Relaxed structures from a DFT study of gaseous Rh(EtCp)(CO)2; name: dicarbonyl(ethylcyclopentadienyl)rhodium

They can include metastable forms and fragments. An ion may have rearranged or come apart. Learned potentials proposed many of the starting structures.

The neutral form of Rh(EtCp)(CO)2 (9 C, 9 H, 2 O and 1 Rh atoms, singlet), relaxed in ωB97X-D3(BJ):
21
pbc="F F F"
Rh -0.704 1.236 -0.248
C 0.395 0.539 1.623
C 0.346 -0.531 0.642
C 1.557 -1.217 0.064
C 1.336 -1.837 -1.314
C -1.017 -0.908 0.476
C -1.805 0.008 1.235
C -0.921 0.859 1.998
H 1.307 1.009 1.991
H 1.876 -2 0.776
H 2.385 -0.491 0.024
H 2.26 -2.31 -1.681
H 1.025 -1.074 -2.044
H 0.555 -2.612 -1.286
H -1.396 -1.704 -0.161
H -2.892 0.002 1.309
H -1.227 1.631 2.703
C 0.517 1.831 -1.525
O 1.286 2.175 -2.301
C -2.03 2.358 -0.935
O -2.853 3.038 -1.347

The cation of Rh(EtCp)(CO)2 (9 C, 9 H, 2 O and 1 Rh atoms, charge +1, doublet), relaxed in ωB97X-D3(BJ):
21
pbc="F F F"
Rh 0.566 1.04 -0.597
C 1.41 -0.891 -0.034
C 0.069 -0.886 0.468
C -1.035 -1.82 0.075
C -2.39 -1.14 -0.124
C -0.027 0.246 1.342
C 1.285 0.829 1.499
C 2.172 0.129 0.648
H 1.813 -1.617 -0.742
H -1.109 -2.582 0.871
H -0.732 -2.359 -0.835
H -3.148 -1.88 -0.419
H -2.341 -0.376 -0.918
H -2.747 -0.657 0.799
H -0.921 0.558 1.883
H 1.538 1.676 2.137
H 3.233 0.339 0.51
C 1.483 1.339 -2.301
O 2.056 1.494 -3.259
C -0.335 2.777 -0.546
O -0.839 3.781 -0.459

The anion of Rh(EtCp)(CO)2 (9 C, 9 H, 2 O and 1 Rh atoms, charge -1, doublet), relaxed in ωB97X-D3(BJ):
21
pbc="F F F"
Rh -0.753 1.378 -0.303
C 0.352 0.386 1.706
C 0.387 -0.608 0.681
C 1.636 -1.113 0.001
C 1.384 -1.782 -1.35
C -0.956 -1.025 0.443
C -1.809 -0.304 1.329
C -1.001 0.57 2.107
H 1.222 0.909 2.11
H 2.163 -1.824 0.666
H 2.323 -0.26 -0.142
H 2.33 -2.092 -1.825
H 0.863 -1.089 -2.029
H 0.755 -2.681 -1.24
H -1.278 -1.772 -0.284
H -2.897 -0.377 1.368
H -1.357 1.276 2.858
C 0.438 1.896 -1.623
O 0.954 2.435 -2.52
C -2.052 2.614 -0.747
O -2.705 3.463 -1.207
